Relaxed surfaces of Al2ZnSiN4 (Pmn21)

Miller indices refer to the conventional cell with roughly a = 6.2 Å, b = 5.3 Å, c = 5.0 Å. A slab's termination, or an adsorbate's site, needn't be the most stable one. Unless it was free, the lattice is the bulk crystal's, which may come from another functional.

A (110) slab (12 Al, 24 N, 6 Si and 6 Zn atoms), relaxed in r2SCAN:
48
Lattice="5.0109 0 0 0 8.1834 0 0 0 25.351" pbc="T T F"
Zn 2.4 1.671 7.126
N 0.502 1.87 7.068
N 3.158 8.103 7.395
Al 4.905 0.242 7.501
N 0.642 4.582 8.091
Al 2.419 4.621 8.232
Si 0.032 2.984 8.273
N 3.276 3.029 8.389
N 0.761 7.494 8.832
Si 2.51 7.576 8.88
N 3.139 5.971 9.209
Al 0.009 5.846 9.281
N 0.62 2.453 9.882
Al 2.508 2.282 9.987
N 2.955 0.465 10.227
Zn 0.009 0.559 10.325
N 0.451 5.325 11.081
Zn 2.502 5.256 11.05
Al 0.007 3.491 11.317
N 3.127 3.347 11.423
Al 2.507 8.126 11.987
N 0.62 8.016 12.12
Si 5.003 6.408 12.376
N 3.256 6.476 12.468
N 0.751 2.763 12.883
Si 2.498 2.831 12.975
N 3.126 1.223 13.231
Al 0.002 1.113 13.364
N 0.622 5.893 13.928
Al 2.512 5.748 14.034
N 2.956 3.914 14.27
Zn 5.007 3.984 14.301
Zn 2.515 0.497 15.026
N 0.45 0.591 15.124
Al 0.002 6.957 15.364
N 3.125 6.786 15.469
N 0.633 3.268 16.142
Al 2.515 3.393 16.07
Si 0.005 1.664 16.471
N 3.266 1.745 16.519
N 0.77 6.21 16.962
Al 4.924 4.618 17.119
Si 2.537 6.256 17.078
N 3.147 4.658 17.26
Al 2.4 0.814 17.85
N 0.653 1.136 17.956
Zn 4.905 7.569 18.225
N 3.007 7.369 18.283

A (010) slab (8 Al, 16 N, 4 Si and 4 Zn atoms), relaxed in r2SCAN:
32
Lattice="5.0109 0 0 0 6.2357 0 0 0 23.021" pbc="T T F"
N 2.975 0 6.997
Zn 4.854 0 7.186
N 3.274 3.118 7.284
Si 4.892 3.118 7.503
Al 2.539 1.505 7.871
Al 2.539 4.731 7.871
N 0.649 1.699 7.976
N 0.649 4.537 7.976
N 3.13 1.406 9.741
N 3.13 4.829 9.741
Al 5.009 1.546 9.809
Al 5.009 4.69 9.809
N 0.765 0 10.478
Si 2.515 0 10.561
Zn 2.519 3.118 10.613
N 0.462 3.118 10.751
N 2.968 0 12.27
Zn 0.013 0 12.408
Si 0.01 3.118 12.46
N 3.27 3.118 12.543
Al 2.503 1.572 13.212
Al 2.503 4.664 13.212
N 0.625 1.712 13.28
N 0.625 4.524 13.28
N 3.155 1.419 15.045
N 3.155 4.817 15.045
Al 0.033 1.613 15.15
Al 0.033 4.623 15.15
Si 2.387 0 15.518
N 0.768 0 15.737
Zn 2.349 3.118 15.835
N 0.47 3.118 16.024

A (230) slab (28 Al, 56 N, 14 Si and 14 Zn atoms), relaxed in r2SCAN:
112
Lattice="5.0109 0 0 0 21.501 0 0 0 24.73" pbc="T T F"
N 3.275 0.596 7.101
N 0.632 2.198 7.062
N 3.15 5.792 7.061
Zn 2.398 7.575 7.143
N 0.499 7.772 7.121
Al 2.419 2.169 7.236
Al 4.894 6.102 7.231
Si 4.904 0.728 7.326
N 3.123 3.346 8.423
N 0.753 4.922 8.352
Si 2.503 4.994 8.418
N 2.991 19.225 8.426
N 0.643 21.203 8.415
Al 5.002 3.252 8.518
Si 0.031 8.638 8.519
Al 2.535 20.942 8.451
N 3.273 8.655 8.638
N 0.646 10.231 8.644
N 3.167 13.818 8.594
Zn 4.878 19.254 8.617
Zn 2.433 15.625 8.671
N 0.521 15.798 8.654
Al 2.423 10.262 8.781
Al 4.915 14.123 8.763
N 2.948 5.782 9.947
N 0.771 12.956 9.898
N 0.615 7.799 9.997
Al 0.016 11.268 10.048
N 3.147 11.39 9.995
Si 2.52 13.043 9.963
Al 2.531 18.378 9.965
N 3.118 0.338 10.099
Al 5.004 0.472 10.096
N 0.441 2.338 10.139
Zn 2.502 2.256 10.121
Zn 0.002 5.873 10.075
Al 2.505 7.624 10.066
Si 0.024 16.625 10.065
N 0.649 18.259 10.142
N 3.286 16.675 10.182
N 0.758 20.972 11.445
N 2.967 13.832 11.484
N 0.64 15.846 11.531
N 3.136 19.395 11.512
Si 2.512 21.007 11.535
Si 4.997 3.163 11.633
Al 2.502 4.93 11.577
Al 0.006 8.564 11.602
Zn 0.017 13.912 11.611
Al 2.527 15.685 11.587
Al 0.008 19.239 11.615
N 3.251 3.219 11.729
N 0.613 4.794 11.682
N 3.125 8.388 11.681
N 0.454 10.396 11.719
Zn 2.504 10.36 11.657
N 2.959 0.354 13.011
N 0.62 2.363 13.049
N 3.119 5.956 13.048
N 0.745 7.531 13.001
Zn 5.01 0.39 13.073
Al 2.512 2.186 13.128
Si 2.492 7.587 13.097
Al 2.514 13.013 13.115
Al 0.021 16.567 13.143
Zn 2.522 18.34 13.119
Al 5.007 5.82 13.153
Si 0.006 11.245 13.195
N 0.631 12.857 13.218
N 3.146 16.406 13.199
N 0.461 18.42 13.246
N 3.263 11.279 13.285
N 0.78 15.577 14.548
N 2.947 8.412 14.591
Zn 5.007 8.495 14.609
Al 2.499 10.279 14.634
N 0.612 10.413 14.631
N 3.155 13.993 14.588
N 3.121 2.951 14.733
Al 5.01 3.127 14.665
Zn 2.507 4.877 14.655
Si 2.529 15.626 14.665
N 0.641 20.861 14.735
Al 2.522 20.983 14.682
N 0.443 4.969 14.783
Al 0.025 13.874 14.765
Si 0.015 19.208 14.767
N 3.277 19.296 14.832
Al 4.929 0.489 15.949
Al 2.409 18.129 15.967
N 3.151 0.52 16.086
N 0.768 2.096 16.092
Zn 2.372 12.997 16.113
N 3.026 16.454 16.076
Zn 4.938 16.627 16.059
N 0.662 18.433 16.136
Si 2.536 2.112 16.211
Al 2.497 7.498 16.212
Si 5.009 5.756 16.312
N 0.617 7.405 16.307
N 3.148 11.049 16.315
Al 0.03 11.309 16.279
N 0.486 13.027 16.304
N 3.259 5.828 16.378
Si 2.398 10.022 17.404
Al 2.388 4.649 17.499
Al 4.925 8.582 17.494
N 3.005 2.978 17.609
Zn 4.903 3.176 17.587
N 0.769 10.155 17.629
N 0.644 4.959 17.669
N 3.138 8.552 17.668

A (120) slab (20 Al, 40 N, 10 Si and 10 Zn atoms), relaxed in r2SCAN:
80
Lattice="5.0109 0 0 0 13.5507 0 0 0 25.6397" pbc="T T F"
N 3.276 1.193 7.052
N 0.637 2.788 7.185
Si 4.906 1.302 7.289
Al 2.424 2.75 7.355
N 3.153 6.38 7.59
Al 4.899 6.665 7.792
Zn 2.426 8.169 7.893
N 0.514 8.331 7.899
N 2.989 11.736 8.056
N 0.642 0.153 8.254
Zn 4.877 11.767 8.251
Al 2.536 13.448 8.261
Al 5.006 3.686 8.746
N 3.127 3.788 8.661
N 0.758 5.361 8.774
Si 2.509 5.436 8.848
Si 0.016 8.987 9.396
N 3.279 9.012 9.528
Al 2.527 10.739 9.498
N 0.645 10.59 9.662
N 3.12 0.598 9.996
Al 5.007 0.743 10.018
Zn 2.506 2.516 10.222
N 0.444 2.587 10.25
N 2.951 6.033 10.462
Zn 0.004 6.107 10.595
Al 2.516 7.865 10.795
N 0.628 8.029 10.765
N 3.135 11.563 11.144
Al 0.008 11.414 11.228
N 0.759 13.14 11.242
Si 2.511 13.173 11.331
Si 5.001 3.24 11.83
N 3.255 3.283 11.925
Al 2.506 5.002 11.978
N 0.617 4.851 12.069
Al 0.007 8.573 12.442
N 3.131 8.401 12.505
Zn 2.514 10.352 12.63
N 0.461 10.38 12.758
N 2.967 0.301 12.882
Zn 0.008 0.329 13.009
N 0.626 2.28 13.135
Al 2.512 2.108 13.198
N 3.122 5.83 13.571
Al 0 5.68 13.661
N 0.749 7.399 13.715
Si 2.496 7.442 13.81
Si 0.006 11.058 14.309
N 3.265 11.091 14.397
Al 2.513 12.818 14.412
N 0.63 12.669 14.496
Al 0.01 2.816 14.845
N 3.134 2.652 14.875
Zn 2.509 4.574 15.045
N 0.446 4.648 15.178
N 2.95 8.094 15.39
Zn 0 8.165 15.418
Al 2.501 9.938 15.621
N 0.615 10.083 15.644
N 3.151 0.092 15.978
N 0.773 1.669 16.112
Al 0.022 13.493 16.142
Si 2.522 1.694 16.243
Si 0.004 5.245 16.792
N 3.263 5.32 16.866
Al 2.5 6.995 16.893
N 0.621 6.893 16.978
N 3.147 10.528 17.386
Al 0.031 10.784 17.379
Zn 2.372 12.465 17.389
N 0.483 12.496 17.584
N 3.019 2.35 17.741
Zn 4.931 2.512 17.747
Al 2.394 4.016 17.848
N 0.648 4.301 18.049
Al 4.929 7.931 18.285
Si 2.4 9.379 18.351
N 3.142 7.893 18.455
N 0.771 9.488 18.588
